Relaxed structures from a DFT study of a Ge dangling bond (backed by two Ge and one O) near the interface of Al2O3 on Ge(001)

They can include metastable forms and reference structures, such as a clean host or a free molecule. Learned potentials proposed many of the starting structures, and made any amorphous part.

A reaction's end (Al52FGe96H4O90, net moment 1 μB), relaxed in HSE06:
243
Lattice="11.3521 0 0 0 11.3521 0 0.9681 0.4424 29.8057" pbc="T T T"
O 8.525 8.709 0.086
Ge 4.944 10.472 0.366
Ge 4.369 4.217 0.497
Ge 2.052 1.946 0.572
Ge 7.444 1.362 0.67
Ge 10.611 4.864 0.774
Ge 1.081 6.548 0.828
Ge 7.457 7.419 0.829
Ge 9.861 9.678 0.878
Ge 3.349 0.277 1.921
Ge 5.945 2.888 1.906
Ge 0.313 3.03 1.972
Ge 3.072 5.725 1.986
Ge 5.813 8.732 2.015
Ge 8.841 5.833 2.11
Ge 0.224 8.462 2.105
Ge 8.779 0.06 2.191
Ge 1.747 10.11 3.249
Ge 10.289 1.537 3.411
Ge 7.329 4.367 3.36
Ge 4.475 7.204 3.382
Ge 4.616 1.579 3.521
Ge 1.757 4.306 3.505
Ge 7.335 9.982 3.536
Ge 10.173 7.209 3.642
Ge 0.356 0.114 4.806
Ge 8.794 2.954 4.791
Ge 5.937 5.801 4.806
Ge 3.083 8.662 4.779
Ge 5.982 0.113 4.91
Ge 3.162 2.94 4.936
Ge 0.311 5.743 4.898
Ge 8.771 8.642 4.989
Ge 1.73 1.508 6.305
Ge 7.412 1.545 6.285
Ge 10.208 4.345 6.266
Ge 4.562 4.403 6.296
Ge 1.698 7.236 6.263
Ge 7.341 7.181 6.309
Ge 4.518 10.039 6.251
Ge 10.251 10.091 6.28
Ge 8.835 0.143 7.708
Ge 0.275 2.941 7.685
Ge 5.979 2.966 7.694
Ge 3.129 5.823 7.685
Ge 8.804 5.771 7.688
Ge 0.276 8.634 7.693
Ge 5.933 8.639 7.688
Ge 3.144 11.442 7.707
Ge 4.562 1.53 9.118
Ge 10.234 1.552 9.137
Ge 1.7 4.384 9.097
Ge 7.408 4.363 9.112
Ge 4.532 7.233 9.111
Ge 10.205 7.206 9.122
Ge 1.704 10.044 9.097
Ge 7.381 10.058 9.1
Ge 3.089 2.924 10.516
Ge 8.804 2.954 10.548
Ge 5.987 5.815 10.469
Ge 11.648 5.8 10.548
Ge 3.097 8.632 10.511
Ge 8.781 8.632 10.537
Ge 11.674 11.482 10.505
Ge 6.009 11.499 10.553
Ge 4.559 4.384 11.82
Ge 4.51 10.068 11.881
Ge 10.228 10.103 11.884
Ge 1.684 1.512 12.011
Ge 7.436 1.551 12.025
Ge 10.252 4.335 11.958
Ge 7.347 7.201 11.962
Ge 1.694 7.261 11.98
Ge 5.932 3.036 13.309
Ge 3.173 5.766 13.255
Ge 8.828 5.77 13.328
Ge 5.868 8.657 13.308
Ge 11.622 8.762 13.356
Ge 3.142 11.427 13.395
Ge 8.955 11.504 13.417
Ge 11.55 2.854 13.463
Ge 1.797 4.307 14.64
Ge 7.355 10.086 14.598
Ge 4.646 1.493 14.726
Ge 10.186 7.303 14.686
Ge 7.446 4.321 14.777
Ge 4.47 7.197 14.753
Ge 1.646 10.15 14.918
Ge 10.125 1.613 15.151
Ge 11.769 5.888 15.832
Ge 6.455 0.498 15.97
Ge 6.258 6.057 15.994
Ge 8.551 8.573 16.03
Ge 3.1 2.787 16.103
Ge 2.781 8.356 16.153
Ge 7.934 2.477 16.367
Ge 0.575 0.435 16.56
O 7.452 7.247 16.671
O 1.502 7.063 16.818
H 11.05 5.211 17.014
O 1.765 1.905 17.081
O 6.372 3.14 17.372
O 9.099 9.491 17.377
H 5.954 11.504 17.36
O 3.596 9.116 17.459
O 3.573 3.543 17.642
O 5.781 5.846 17.719
O 8.705 2.337 18.044
O 11.711 10.991 18.072
O 6.481 9.158 18.204
Al 5.248 4.22 18.392
Al 6.603 7.352 18.539
Al 1.842 3.147 18.565
Al 0.987 6.758 18.579
Al 4.787 9.175 18.683
O 1.683 5.091 18.801
Al 7.047 2.405 18.963
O 11.411 3.062 18.971
Al 8.354 9.364 18.983
O 5.792 1.256 19.2
O 1.263 8.324 19.18
O 10.75 6.207 19.323
O 8.141 7.572 19.385
Al 11.697 9.778 19.37
Al 9.866 2.227 19.524
O 5.061 7.678 19.569
O 6.595 3.938 19.727
O 4.361 4.775 19.819
O 10.066 9.16 19.828
O 4.459 10.388 19.923
Al 11.202 4.58 20.018
O 7.72 10.651 20.042
O 2.486 3.014 20.219
Al 6.035 11.278 20.202
O 8.114 1.885 20.329
Al 2.704 4.928 20.32
Al 9.788 7.434 20.32
O 10.273 0.705 20.548
O 9.764 3.741 20.663
O 1.361 10.694 20.687
Al 5.617 4.428 21.125
O 2.952 6.577 21.073
Al 3.098 10.473 21.079
Al 8.555 0.318 21.333
O 1.059 4.967 21.27
Al 4.523 7.497 21.254
Al 11.629 0.443 21.644
Al 8.399 3.123 21.583
O 5.65 6.129 21.687
O 11.166 7.376 21.711
O 8.776 6.985 21.812
Al 2.723 2.395 21.865
Al 1.394 6.61 21.915
O 3.448 0.655 21.998
O 3.513 8.995 22.01
O 6.266 11.517 21.975
O 4.563 3.297 22.051
O 6.24 8.512 22.105
O 0.977 1.891 22.327
O 7.257 4.22 22.314
Al 7.071 6.981 22.268
O 8.817 1.68 22.554
O 8.505 10.343 22.662
Al 4.907 0.597 23.031
Al 10.04 7.11 23.046
Al 6.765 9.87 23.095
O 11.29 10.893 23.153
O 2.573 3.264 23.489
O 1.718 6.702 23.575
Al 4.294 3.469 23.793
Al 3.866 9.076 23.764
O 7.386 6.442 23.936
Al 9.769 10.251 23.943
O 5.12 10.386 23.854
Al 0.903 2.7 24.048
Al 7.105 4.593 24.071
O 10.392 5.798 24.22
O 10.012 8.466 24.166
O 4.799 1.819 24.288
Al 8.879 1.839 24.266
O 10.312 2.894 24.411
O 4.423 7.609 24.412
O 7.38 2.765 24.531
O 5.293 4.784 24.498
Al 1.056 10.924 24.564
Al 12.134 5.939 24.722
O 2.618 10.061 24.657
O 7.131 9.109 24.82
O 9.055 11.567 24.967
O 1.348 1.244 25.056
O 0.864 4.253 25.187
Al 9.952 4.405 25.367
Al 4.884 6.334 25.444
Al 7.625 7.457 25.364
O 8.173 4.716 25.626
O 11.243 10.062 25.585
Al 10.704 8.258 25.928
Al 5.238 1.509 25.994
O 12.023 7.001 26.133
O 6.599 11.728 26.108
Al 6.42 9.977 26.244
Al 7.337 3.254 26.282
O 9.03 7.634 26.392
Al 3.236 10.152 26.382
O 6.331 6.865 26.466
O 3.768 0.642 26.581
O 5.692 3.022 26.729
O 2.731 3.118 26.712
O 3.748 5.886 26.732
Al 8.41 11.66 26.692
Al 2.076 1.474 26.776
O 8.521 2.131 26.853
O 4.877 9.641 26.941
Al 0.877 3.868 26.968
O 10.422 4.074 27.04
O 2.757 8.526 26.975
O 1.697 11.003 27.226
Al 2.13 6.862 27.286
O 7.906 9.96 27.301
Al 11.257 10.557 27.43
O 11.891 2.187 27.459
O 10.683 8.9 27.636
O 9.982 11.733 27.563
Al 3.409 4.383 27.66
Al 10.111 2.273 27.751
H 4.4 0.744 27.879
O 1.735 5.127 27.879
Al 8.959 8.653 27.935
Al 6.385 6.812 28.278
Al 3.898 8.638 28.424
F 5.058 1.015 28.582
O 6.197 5.192 28.895
O 7.992 7.443 28.896
O 2.541 7.37 28.992
O 5.256 7.81 29.047
Al 2.1 11.049 29.014
O 2.428 1.393 29.072
H 10.993 5.003 29.214
O 11.759 10.708 29.291
O 9.53 2.567 29.397
O 3.909 3.78 29.395
O 3.376 10.015 29.38
O 7.369 0.543 29.767

A reaction's end (Al52FGe96H4O90, net moment 1 μB), relaxed in HSE06:
243
Lattice="11.3521 0 0 0 11.3521 0 0.9681 0.4424 29.8057" pbc="T T T"
O 8.522 8.711 0.076
Ge 4.91 10.659 0.163
Ge 4.374 4.218 0.503
Ge 2.043 1.95 0.554
Ge 7.479 1.393 0.674
Ge 10.582 4.877 0.788
Ge 7.421 7.447 0.837
Ge 1.071 6.536 0.858
Ge 9.858 9.682 0.874
Ge 3.362 0.298 1.899
Ge 5.954 2.895 1.911
Ge 0.285 3.02 1.949
Ge 5.712 8.784 1.909
Ge 3.07 5.716 2.002
Ge 8.818 5.86 2.116
Ge 0.221 8.469 2.108
Ge 8.766 0.052 2.198
Ge 1.76 10.117 3.236
Ge 10.284 1.526 3.41
Ge 7.33 4.375 3.368
Ge 4.497 7.209 3.364
Ge 4.613 1.587 3.52
Ge 1.743 4.284 3.493
Ge 7.287 9.951 3.489
Ge 10.167 7.217 3.646
Ge 0.361 0.109 4.8
Ge 8.793 2.95 4.788
Ge 5.93 5.799 4.809
Ge 3.091 8.653 4.762
Ge 5.98 0.103 4.891
Ge 3.156 2.94 4.937
Ge 0.307 5.737 4.887
Ge 8.749 8.654 4.971
Ge 1.697 7.234 6.249
Ge 4.514 10.038 6.242
Ge 1.727 1.504 6.304
Ge 7.404 1.538 6.274
Ge 10.205 4.344 6.262
Ge 4.556 4.403 6.297
Ge 7.338 7.184 6.303
Ge 10.242 10.089 6.267
Ge 8.831 0.142 7.7
Ge 0.272 2.94 7.681
Ge 5.973 2.959 7.688
Ge 3.124 5.825 7.682
Ge 8.799 5.772 7.682
Ge 0.27 8.63 7.679
Ge 5.929 8.639 7.681
Ge 3.141 11.437 7.703
Ge 4.558 1.525 9.116
Ge 10.23 1.551 9.132
Ge 1.697 4.383 9.094
Ge 7.403 4.36 9.104
Ge 4.528 7.234 9.107
Ge 10.203 7.203 9.117
Ge 1.697 10.038 9.089
Ge 7.378 10.056 9.095
Ge 3.086 2.922 10.512
Ge 8.8 2.952 10.543
Ge 5.983 5.813 10.463
Ge 11.644 5.798 10.545
Ge 3.093 8.631 10.507
Ge 8.778 8.63 10.531
Ge 11.67 11.48 10.499
Ge 6.006 11.495 10.551
Ge 4.556 4.383 11.817
Ge 4.506 10.066 11.88
Ge 10.225 10.101 11.88
Ge 1.68 1.51 12.006
Ge 7.433 1.55 12.021
Ge 10.248 4.333 11.955
Ge 7.344 7.198 11.957
Ge 1.691 7.259 11.978
Ge 5.93 3.036 13.306
Ge 3.17 5.764 13.252
Ge 8.824 5.767 13.325
Ge 5.865 8.654 13.305
Ge 11.619 8.76 13.354
Ge 3.139 11.426 13.392
Ge 8.951 11.501 13.413
Ge 11.546 2.852 13.46
Ge 1.794 4.305 14.639
Ge 7.351 10.085 14.598
Ge 4.644 1.493 14.722
Ge 10.183 7.301 14.683
Ge 7.446 4.317 14.777
Ge 4.47 7.193 14.751
Ge 1.645 10.147 14.916
Ge 10.124 1.606 15.148
Ge 11.766 5.887 15.831
Ge 6.453 0.5 15.967
Ge 6.257 6.052 15.993
Ge 8.55 8.571 16.027
Ge 3.099 2.787 16.103
Ge 2.783 8.354 16.15
Ge 7.944 2.471 16.363
Ge 0.575 0.43 16.56
O 7.448 7.247 16.674
O 1.501 7.063 16.818
H 11.049 5.213 17.016
O 1.764 1.903 17.083
O 6.376 3.141 17.377
O 9.104 9.483 17.378
H 5.947 11.502 17.353
O 3.596 9.112 17.461
O 3.572 3.541 17.645
O 5.782 5.843 17.721
O 8.708 2.335 18.047
O 11.712 10.991 18.077
O 6.487 9.159 18.207
Al 5.25 4.216 18.391
Al 6.61 7.349 18.531
Al 1.842 3.142 18.563
Al 0.987 6.756 18.576
Al 4.791 9.173 18.678
O 1.681 5.088 18.803
Al 7.051 2.407 18.961
O 11.413 3.059 18.977
Al 8.357 9.363 18.982
O 5.794 1.26 19.205
O 1.265 8.319 19.185
O 10.751 6.205 19.327
O 8.144 7.571 19.388
Al 11.699 9.774 19.369
Al 9.867 2.226 19.526
O 5.067 7.676 19.564
O 6.603 3.937 19.735
O 4.364 4.769 19.823
O 10.068 9.159 19.831
O 4.464 10.387 19.92
Al 11.204 4.578 20.021
O 7.726 10.65 20.044
O 2.485 3.01 20.222
Al 6.041 11.276 20.196
O 8.117 1.883 20.331
Al 2.705 4.924 20.318
Al 9.79 7.434 20.32
O 10.274 0.707 20.561
O 9.766 3.741 20.669
O 1.363 10.691 20.691
Al 5.619 4.425 21.125
O 2.956 6.573 21.071
Al 3.102 10.471 21.074
Al 4.525 7.489 21.244
Al 8.552 0.321 21.336
O 1.062 4.965 21.273
Al 11.633 0.439 21.647
Al 8.397 3.123 21.583
O 5.653 6.125 21.689
O 11.172 7.379 21.713
O 8.779 6.989 21.818
Al 2.725 2.393 21.865
Al 1.397 6.61 21.913
O 3.452 0.652 21.998
O 3.519 8.991 22.002
O 6.276 11.52 21.971
O 4.566 3.291 22.053
O 6.242 8.509 22.112
O 0.985 1.881 22.341
O 7.256 4.211 22.33
Al 7.073 6.979 22.272
O 8.804 1.682 22.565
O 8.508 10.345 22.666
Al 4.916 0.602 23.021
Al 10.047 7.116 23.047
Al 6.772 9.869 23.095
O 11.296 10.895 23.163
O 2.576 3.263 23.492
O 1.729 6.703 23.574
Al 3.885 9.074 23.748
Al 4.293 3.474 23.791
O 5.126 10.391 23.846
O 7.386 6.439 23.941
Al 9.771 10.252 23.943
Al 0.913 2.693 24.058
Al 7.107 4.59 24.083
O 10.404 5.799 24.213
O 10.025 8.471 24.172
O 4.802 1.82 24.289
Al 8.883 1.835 24.276
O 10.321 2.885 24.415
O 4.421 7.614 24.428
O 5.293 4.78 24.507
O 7.381 2.757 24.568
Al 1.063 10.929 24.568
Al 12.144 5.94 24.719
O 2.627 10.054 24.651
O 7.134 9.105 24.82
O 9.074 11.564 24.979
O 1.374 1.242 25.082
O 0.866 4.252 25.189
Al 9.972 4.406 25.36
Al 7.63 7.453 25.369
Al 4.883 6.333 25.454
O 8.193 4.724 25.624
O 11.276 10.056 25.602
Al 10.71 8.253 25.936
Al 5.33 1.548 25.965
O 12.023 6.986 26.139
O 6.627 11.72 26.095
Al 6.425 9.972 26.244
Al 7.376 3.278 26.317
O 9.036 7.637 26.395
Al 3.209 10.058 26.365
O 6.335 6.858 26.466
O 3.828 0.67 26.585
O 2.739 3.113 26.709
O 3.744 5.872 26.736
Al 8.429 11.654 26.712
Al 2.06 1.488 26.826
O 5.729 3.034 26.757
O 8.534 2.128 26.879
O 4.861 9.653 26.911
Al 12.225 3.873 26.972
O 10.424 4.075 27.036
O 2.751 8.479 26.993
O 1.751 10.992 27.224
Al 2.119 6.827 27.307
O 7.909 9.955 27.306
Al 11.278 10.548 27.44
H 4.211 0.594 27.518
O 11.892 2.196 27.479
O 10.694 8.895 27.641
O 10.007 11.73 27.568
Al 3.416 4.372 27.669
Al 10.118 2.276 27.772
O 1.737 5.109 27.893
Al 8.968 8.651 27.952
Al 6.398 6.802 28.28
Al 3.873 8.598 28.463
F 5.147 0.831 28.619
O 6.203 5.183 28.893
O 7.998 7.435 28.894
O 2.478 1.385 29.014
O 2.533 7.346 29.011
O 5.259 7.797 29.033
Al 2.124 11.04 29.031
H 10.989 5.046 29.212
O 11.781 10.709 29.286
O 9.585 2.601 29.42
O 3.916 3.774 29.387
O 3.384 9.993 29.395
O 7.445 0.604 29.689

A reaction's end (Al52FGe96H3O90), relaxed in HSE06:
242
Lattice="11.3521 0 0 0 11.3521 0 0.9681 0.4424 29.8057" pbc="T T T"
O 6.393 0.299 0.046
O 8.531 8.759 0.089
Ge 2.04 1.972 0.525
Ge 4.377 4.248 0.484
Ge 5.048 10.655 0.614
Ge 7.53 1.478 0.743
Ge 10.609 4.893 0.749
Ge 1.096 6.556 0.809
Ge 7.489 7.447 0.802
Ge 9.878 9.726 0.861
Ge 5.984 2.98 1.928
Ge 0.308 3.056 1.944
Ge 3.301 0.38 1.969
Ge 3.075 5.747 1.98
Ge 5.857 8.758 1.994
Ge 8.861 5.875 2.111
Ge 0.254 8.496 2.05
Ge 8.819 0.089 2.217
Ge 1.749 10.129 3.247
Ge 10.315 1.574 3.425
Ge 7.35 4.439 3.387
Ge 4.467 7.255 3.359
Ge 4.656 1.642 3.53
Ge 1.767 4.322 3.491
Ge 7.348 10.024 3.542
Ge 10.207 7.261 3.618
Ge 0.381 0.15 4.812
Ge 8.811 2.997 4.796
Ge 5.948 5.874 4.806
Ge 3.091 8.7 4.781
Ge 5.994 0.149 4.919
Ge 3.174 2.974 4.938
Ge 0.32 5.771 4.88
Ge 8.785 8.67 4.977
Ge 1.752 1.537 6.314
Ge 7.429 1.583 6.286
Ge 10.226 4.382 6.268
Ge 4.573 4.452 6.284
Ge 7.359 7.225 6.318
Ge 1.706 7.26 6.254
Ge 4.53 10.072 6.255
Ge 10.259 10.124 6.271
Ge 3.158 0.117 7.715
Ge 8.847 0.173 7.707
Ge 0.29 2.972 7.685
Ge 5.987 3.006 7.685
Ge 8.816 5.801 7.689
Ge 3.138 5.854 7.685
Ge 0.282 8.661 7.684
Ge 5.947 8.674 7.693
Ge 4.575 1.562 9.117
Ge 10.248 1.58 9.136
Ge 1.713 4.411 9.099
Ge 7.419 4.39 9.111
Ge 10.216 7.234 9.123
Ge 4.544 7.26 9.11
Ge 1.711 10.065 9.094
Ge 7.394 10.089 9.104
Ge 3.098 2.947 10.518
Ge 8.812 2.975 10.547
Ge 5.995 5.838 10.469
Ge 11.656 5.823 10.549
Ge 3.103 8.653 10.51
Ge 8.789 8.656 10.539
Ge 11.683 11.503 10.504
Ge 6.019 0.175 10.554
Ge 4.569 4.404 11.822
Ge 4.518 10.089 11.877
Ge 10.237 10.123 11.886
Ge 1.693 1.53 12.01
Ge 7.446 1.571 12.028
Ge 10.26 4.355 11.959
Ge 7.355 7.22 11.963
Ge 1.703 7.28 11.982
Ge 5.938 3.052 13.311
Ge 3.179 5.782 13.257
Ge 8.833 5.786 13.33
Ge 5.871 8.673 13.307
Ge 11.628 8.777 13.357
Ge 3.147 11.439 13.395
Ge 8.963 11.521 13.419
Ge 11.556 2.867 13.462
Ge 1.804 4.316 14.639
Ge 7.363 10.097 14.597
Ge 4.652 1.504 14.724
Ge 10.193 7.318 14.688
Ge 7.452 4.332 14.778
Ge 4.475 7.211 14.757
Ge 1.653 10.158 14.92
Ge 10.131 1.627 15.157
Ge 11.773 5.894 15.83
Ge 6.459 0.504 15.969
Ge 6.262 6.064 15.995
Ge 8.551 8.579 16.032
Ge 3.104 2.792 16.105
Ge 2.779 8.358 16.16
Ge 7.928 2.487 16.373
Ge 0.577 0.437 16.562
O 7.462 7.246 16.664
O 1.507 7.061 16.819
H 11.048 5.212 17.006
O 1.767 1.907 17.078
O 6.374 3.142 17.369
O 9.092 9.499 17.379
H 5.957 11.516 17.36
O 3.591 9.118 17.465
O 3.578 3.542 17.641
O 5.785 5.846 17.719
O 8.702 2.333 18.044
O 11.713 10.982 18.066
O 6.473 9.144 18.2
Al 5.248 4.219 18.396
Al 1.838 3.143 18.569
Al 0.987 6.746 18.585
Al 6.596 7.346 18.552
Al 4.782 9.167 18.691
O 1.685 5.08 18.798
Al 7.044 2.397 18.965
O 11.406 3.052 18.97
Al 8.353 9.357 18.987
O 5.791 1.243 19.185
O 1.26 8.315 19.176
O 10.747 6.194 19.319
O 8.14 7.565 19.383
Al 11.695 9.769 19.371
Al 9.861 2.214 19.529
O 5.055 7.669 19.574
O 6.59 3.928 19.728
O 4.359 4.765 19.822
O 10.063 9.148 19.826
O 4.454 10.386 19.923
Al 11.192 4.567 20.021
O 7.709 10.64 20.041
O 2.486 3 20.218
Al 6.026 11.277 20.207
O 8.106 1.874 20.328
Al 2.702 4.913 20.325
Al 9.785 7.421 20.323
O 10.262 0.689 20.541
O 9.757 3.728 20.664
O 1.356 10.683 20.684
Al 5.612 4.41 21.133
O 2.947 6.559 21.08
Al 3.094 10.462 21.084
O 1.054 4.95 21.267
Al 4.52 7.482 21.265
Al 8.54 11.653 21.338
Al 11.615 0.427 21.64
Al 8.393 3.108 21.587
O 5.648 6.109 21.688
O 11.156 7.353 21.708
O 8.769 6.959 21.81
Al 2.72 2.375 21.865
Al 1.386 6.592 21.918
O 3.446 0.641 22.002
O 3.507 8.974 21.994
O 6.263 11.515 21.976
O 4.558 3.282 22.056
O 6.239 8.491 22.101
O 0.964 1.877 22.313
O 7.252 4.199 22.324
Al 7.066 6.959 22.275
O 8.81 1.662 22.552
O 8.491 10.324 22.66
Al 4.904 0.585 23.047
Al 10.032 7.08 23.048
Al 6.754 9.849 23.097
O 11.262 10.871 23.138
O 2.571 3.229 23.489
O 1.687 6.679 23.58
Al 4.293 3.434 23.805
Al 3.854 9.045 23.752
O 5.103 10.358 23.834
O 7.385 6.417 23.942
Al 9.749 10.228 23.949
Al 0.891 2.673 24.037
Al 7.101 4.564 24.086
O 10.369 5.763 24.226
O 10.002 8.438 24.162
O 4.818 1.803 24.306
Al 8.862 1.817 24.263
O 10.289 2.875 24.411
O 4.414 7.555 24.351
O 7.368 2.738 24.543
O 5.296 4.748 24.519
Al 1.033 10.89 24.542
O 2.567 9.987 24.616
Al 12.113 5.901 24.723
O 7.129 9.099 24.816
O 1.307 1.211 25.034
O 9.028 11.55 24.967
O 0.865 4.214 25.173
Al 9.92 4.372 25.378
Al 4.889 6.323 25.425
Al 7.627 7.452 25.356
O 11.21 10.045 25.572
O 8.143 4.679 25.656
Al 10.712 8.238 25.924
Al 5.16 1.431 26.052
O 12.007 6.96 26.136
O 6.57 11.701 26.137
Al 7.291 3.201 26.297
Al 6.391 9.951 26.256
Al 3.208 10.115 26.336
O 3.699 0.55 26.446
O 9.035 7.616 26.387
O 6.332 6.86 26.458
Al 2.104 1.418 26.731
O 2.748 3.075 26.674
O 3.75 5.866 26.707
Al 8.381 11.647 26.692
O 5.657 2.937 26.806
O 4.822 9.492 26.796
O 8.498 2.115 26.891
Al 0.892 3.813 26.947
O 10.434 4.027 27.033
O 2.674 8.518 27.014
O 1.672 10.968 27.219
Al 2.131 6.824 27.273
O 7.902 9.938 27.29
Al 11.247 10.557 27.42
O 11.921 2.142 27.471
Al 3.428 4.347 27.612
O 10.69 8.891 27.641
O 9.962 11.719 27.556
Al 10.122 2.246 27.745
O 1.747 5.072 27.855
Al 8.962 8.65 27.904
Al 6.383 6.837 28.266
Al 3.877 8.631 28.429
F 5.513 10.817 28.802
O 6.212 5.215 28.89
O 8.009 7.454 28.893
O 2.582 1.344 29.034
O 2.618 7.243 28.98
O 5.276 7.846 29.049
Al 2.116 11.024 28.986
H 10.987 5.033 29.19
O 11.744 10.795 29.286
O 9.607 2.591 29.413
O 3.941 3.772 29.378
O 3.205 9.859 29.501
